Relaxed structures: R-3m NaInS2(10-11) on P63/mmc MoSe2(0001)

4 cells of NaInS2(10-11) on 11 of MoSe2(0001), with [2-31-1] along [5-4-10]; the film is strained by +4.3% and −1.3% in the plane and −0.4% along its normal. The learned potential PET-MAD placed the film on the substrate, for up to three pairs of terminations. DFT then relaxed up to 6 Å on each side of the interface, with the rest of the substrate held and the rest of the film rigid, and the same atoms of each slab alone.

The interface (24 In, 44 Mo, 24 Na, 48 S and 88 Se atoms), relaxed in r2SCAN+rVV10:
228
Lattice="-1.655 8.5995 0 -11.5849 -2.8665 0 0 0 60.48" pbc="T T F"
Se -9.925 -1.911 7.924
Se -11.58 0.955 7.924
Se -8.27 0.955 7.924
Se -4.96 0.955 7.924
Se -1.65 0.955 7.924
Se -9.925 3.822 7.924
Se -6.615 3.822 7.924
Se -3.305 3.822 7.924
Se -8.27 6.688 7.924
Se -4.96 6.688 7.924
Se -1.65 6.688 7.924
Mo -11.582 -0.956 9.579
Mo -8.272 -0.956 9.579
Mo -4.962 -0.956 9.579
Mo -9.927 1.91 9.579
Mo -6.617 1.91 9.579
Mo -3.307 1.91 9.579
Mo -11.582 4.777 9.579
Mo -8.272 4.777 9.579
Mo -4.962 4.777 9.579
Mo -1.652 4.777 9.579
Mo -3.307 7.643 9.579
Se -9.928 -1.912 11.228
Se -11.582 0.954 11.228
Se -8.273 0.954 11.228
Se -4.963 0.954 11.228
Se -1.653 0.954 11.228
Se -9.928 3.821 11.228
Se -6.617 3.821 11.228
Se -3.308 3.821 11.228
Se -8.273 6.687 11.228
Se -4.963 6.687 11.228
Se -1.653 6.687 11.228
Se -11.585 -0.955 14.512
Se -8.275 -0.956 14.512
Se -4.965 -0.955 14.512
Se -9.93 1.911 14.512
Se -6.62 1.911 14.512
Se -3.31 1.911 14.512
Se -11.585 4.777 14.512
Se -8.275 4.778 14.512
Se -4.965 4.777 14.512
Se -1.655 4.777 14.512
Se -3.31 7.644 14.512
Mo -9.93 -1.911 16.172
Mo -11.585 0.956 16.172
Mo -8.275 0.956 16.172
Mo -4.965 0.956 16.172
Mo -1.655 0.956 16.172
Mo -9.93 3.822 16.172
Mo -6.62 3.822 16.172
Mo -3.31 3.822 16.172
Mo -8.275 6.689 16.172
Mo -4.965 6.689 16.172
Mo -1.655 6.689 16.172
Se -11.585 -0.955 17.831
Se -8.275 -0.956 17.831
Se -4.965 -0.955 17.831
Se -9.93 1.911 17.831
Se -6.62 1.911 17.831
Se -3.31 1.911 17.831
Se -11.585 4.777 17.831
Se -8.275 4.778 17.831
Se -4.965 4.777 17.831
Se -1.655 4.777 17.831
Se -3.31 7.644 17.831
Se -9.93 -1.911 21.075
Se -11.585 0.956 21.075
Se -8.275 0.956 21.075
Se -4.965 0.956 21.075
Se -1.655 0.956 21.075
Se -9.93 3.822 21.075
Se -6.62 3.822 21.075
Se -3.31 3.822 21.075
Se -8.275 6.689 21.075
Se -4.965 6.689 21.075
Se -1.655 6.689 21.075
Mo -11.585 -0.955 22.735
Mo -8.275 -0.956 22.735
Mo -4.965 -0.955 22.735
Mo -9.93 1.911 22.735
Mo -6.62 1.911 22.735
Mo -3.31 1.911 22.735
Mo -11.585 4.777 22.735
Mo -8.275 4.778 22.735
Mo -4.965 4.777 22.735
Mo -1.655 4.777 22.735
Mo -3.31 7.644 22.735
Se -9.93 -1.911 24.394
Se -11.585 0.956 24.394
Se -8.275 0.956 24.394
Se -4.965 0.956 24.394
Se -1.655 0.956 24.394
Se -9.93 3.822 24.394
Se -6.62 3.822 24.394
Se -3.31 3.822 24.394
Se -8.275 6.689 24.394
Se -4.965 6.689 24.394
Se -1.655 6.689 24.394
Se -8.268 -0.968 27.65
Se -9.918 1.897 27.644
Se -8.262 4.76 27.645
Se -11.575 -0.972 27.663
Se -4.94 -0.969 27.658
Se -6.606 1.889 27.652
Se -3.293 1.899 27.668
Se -11.587 4.768 27.658
Se -4.949 4.755 27.661
Se -1.65 4.773 27.676
Se -3.3 7.628 27.666
Mo -9.912 -1.926 29.321
Mo -11.563 0.949 29.309
Mo -8.266 0.941 29.313
Mo -4.952 0.943 29.317
Mo -1.646 0.934 29.325
Mo -9.926 3.808 29.299
Mo -6.611 3.795 29.309
Mo -3.304 3.804 29.327
Mo -8.264 6.677 29.293
Mo -4.948 6.664 29.323
Mo -1.648 6.689 29.333
Se -8.273 4.763 30.946
Se -11.565 -0.966 30.956
Se -8.25 -0.97 30.97
Se -4.956 -0.972 30.965
Se -9.913 1.912 30.967
Se -6.61 1.888 30.972
Se -3.299 1.894 30.989
Se -4.966 4.746 30.974
Se -11.563 4.766 30.984
Se -1.641 4.767 30.979
Se -3.308 7.629 30.992
Na -7.368 6.081 33.548
Na -0.806 3.185 33.55
S -9.639 0.421 34.104
S -0.509 0.456 34.097
S -7.153 3.369 34.133
S -4.648 6.174 34.127
In -9.844 -1.856 35.145
In -7.398 1.076 35.143
In -4.887 3.892 35.156
In -2.406 6.793 35.158
S -7.183 -1.504 35.721
S -2.217 4.214 35.738
S -4.772 1.361 35.786
S -11.377 4.218 35.797
Na -1.903 1.44 36.466
Na -10.9 1.502 36.518
Na -8.519 4.328 36.485
Na -5.928 7.246 36.528
S -10.525 -1.204 37.512
S -8.079 1.649 37.516
S -5.559 4.534 37.523
S -3.108 7.382 37.521
In -5.514 2.001 38.241
In -12.132 4.867 38.244
In -7.991 -0.872 38.259
In -3.024 4.859 38.264
S -5.5 -0.481 39.076
S -12.12 2.386 39.076
S -3.018 2.386 39.076
S -9.637 5.252 39.076
Na -11.729 -0.339 39.864
Na -2.627 -0.339 39.864
Na -9.247 2.528 39.864
Na -6.764 5.394 39.864
S -8.855 -0.194 40.654
S -6.373 2.673 40.654
S -12.993 5.539 40.654
S -3.89 5.539 40.654
In -6.337 0.204 41.482
In -3.854 3.071 41.482
In -10.474 5.937 41.482
In -1.372 5.937 41.482
S -3.819 0.601 42.315
S -10.439 3.467 42.315
S -1.336 3.467 42.315
S -7.956 6.334 42.315
Na -10.048 0.743 43.104
Na -0.946 0.743 43.104
Na -7.566 3.609 43.104
Na -5.083 6.476 43.104
S -9.657 -1.979 43.894
S -7.174 0.888 43.894
S -4.692 3.754 43.894
S -2.209 6.621 43.894
In -7.138 -1.581 44.722
In -4.656 1.286 44.722
In -11.276 4.152 44.722
In -2.173 4.152 44.722
S -11.24 1.683 45.555
S -2.138 1.683 45.555
S -8.758 4.549 45.555
S -6.275 7.416 45.555
Na -10.849 -1.042 46.344
Na -8.367 1.825 46.344
Na -5.884 4.691 46.344
Na -3.402 7.558 46.344
S -7.976 -0.897 47.134
S -5.493 1.969 47.134
S -12.113 4.836 47.134
S -3.011 4.836 47.134
In -3.007 2.367 47.945
In -9.627 5.234 47.945
In -5.477 -0.512 47.963
In -12.097 2.354 47.963
S -12.053 -0.175 48.69
S -2.909 -0.151 48.691
S -9.529 2.716 48.691
S -7.088 5.558 48.69
Na -9.102 0.041 49.719
Na -0.114 -0.02 49.684
Na -6.734 2.846 49.684
Na -4.137 5.774 49.719
S -6.221 0.134 50.4
S -1.256 5.867 50.4
S -3.814 3.004 50.475
S -10.434 5.87 50.475
In -3.587 0.409 51.066
In -10.207 3.276 51.066
In -1.136 3.339 51.057
In -7.756 6.205 51.057
S -10.477 1.012 52.12
S -5.512 6.745 52.12
S -1.391 1.095 52.154
S -8.011 3.962 52.154
Na -10.262 -1.655 52.557
Na -5.298 4.078 52.557

The strained slab of R-3m NaInS2(10-11) alone (24 In, 24 Na and 48 S atoms), relaxed in r2SCAN+rVV10:
96
Lattice="-1.655 8.5995 0 -11.5849 -2.8665 0 0 0 32" pbc="T T F"
Na -0.716 3.132 6.48
Na -7.335 5.998 6.481
S -9.6 0.393 6.97
S -0.507 0.463 6.989
S -7.127 3.329 6.99
S -4.634 6.126 6.971
In -9.851 -1.857 8.049
In -7.392 1.065 8.043
In -4.886 3.876 8.049
In -2.426 6.799 8.043
S -7.162 -1.519 8.626
S -2.197 4.215 8.626
S -4.762 1.354 8.702
S -11.381 4.22 8.703
Na -1.889 1.442 9.372
Na -10.878 1.501 9.413
Na -8.509 4.308 9.373
Na -5.912 7.235 9.414
S -10.516 -1.203 10.416
S -8.075 1.642 10.413
S -5.551 4.53 10.415
S -3.11 7.375 10.413
In -5.506 1.996 11.141
In -12.126 4.863 11.141
In -7.978 -0.88 11.156
In -3.013 4.853 11.156
S -5.492 -0.484 11.973
S -12.112 2.382 11.973
S -3.01 2.382 11.973
S -9.63 5.249 11.973
Na -11.721 -0.342 12.762
Na -2.619 -0.342 12.762
Na -9.239 2.524 12.762
Na -6.756 5.391 12.762
S -8.847 -0.198 13.552
S -6.365 2.669 13.552
S -12.985 5.535 13.552
S -3.883 5.535 13.552
In -6.329 0.2 14.38
In -3.846 3.067 14.38
In -10.466 5.933 14.38
In -1.364 5.933 14.38
S -3.811 0.597 15.213
S -10.431 3.464 15.213
S -1.329 3.464 15.213
S -7.948 6.33 15.213
Na -10.04 0.739 16.001
Na -0.938 0.739 16.001
Na -7.558 3.606 16.001
Na -5.075 6.472 16.001
S -9.649 -1.982 16.791
S -7.166 0.884 16.791
S -4.684 3.751 16.791
S -2.201 6.617 16.791
In -7.13 -1.585 17.619
In -4.648 1.282 17.619
In -11.268 4.148 17.619
In -2.165 4.148 17.619
S -11.232 1.679 18.452
S -2.13 1.679 18.452
S -8.75 4.545 18.452
S -6.267 7.412 18.452
Na -10.841 -1.046 19.241
Na -8.359 1.821 19.241
Na -5.877 4.687 19.241
Na -3.394 7.554 19.241
S -7.968 -0.901 20.031
S -5.485 1.966 20.031
S -12.105 4.832 20.031
S -3.003 4.832 20.031
In -2.999 2.363 20.843
In -9.619 5.23 20.843
In -5.469 -0.516 20.86
In -12.089 2.351 20.86
S -12.045 -0.179 21.587
S -2.902 -0.155 21.588
S -9.521 2.712 21.588
S -7.08 5.554 21.587
Na -9.094 0.037 22.617
Na -0.106 -0.024 22.581
Na -6.726 2.842 22.581
Na -4.129 5.77 22.617
S -6.214 0.131 23.298
S -1.248 5.864 23.298
S -3.806 3 23.373
S -10.426 5.866 23.373
In -3.579 0.406 23.964
In -10.199 3.272 23.964
In -1.128 3.335 23.955
In -7.748 6.201 23.955
S -10.469 1.009 25.017
S -5.504 6.742 25.017
S -1.383 1.092 25.052
S -8.003 3.958 25.052
Na -10.255 -1.659 25.454
Na -5.29 4.074 25.454
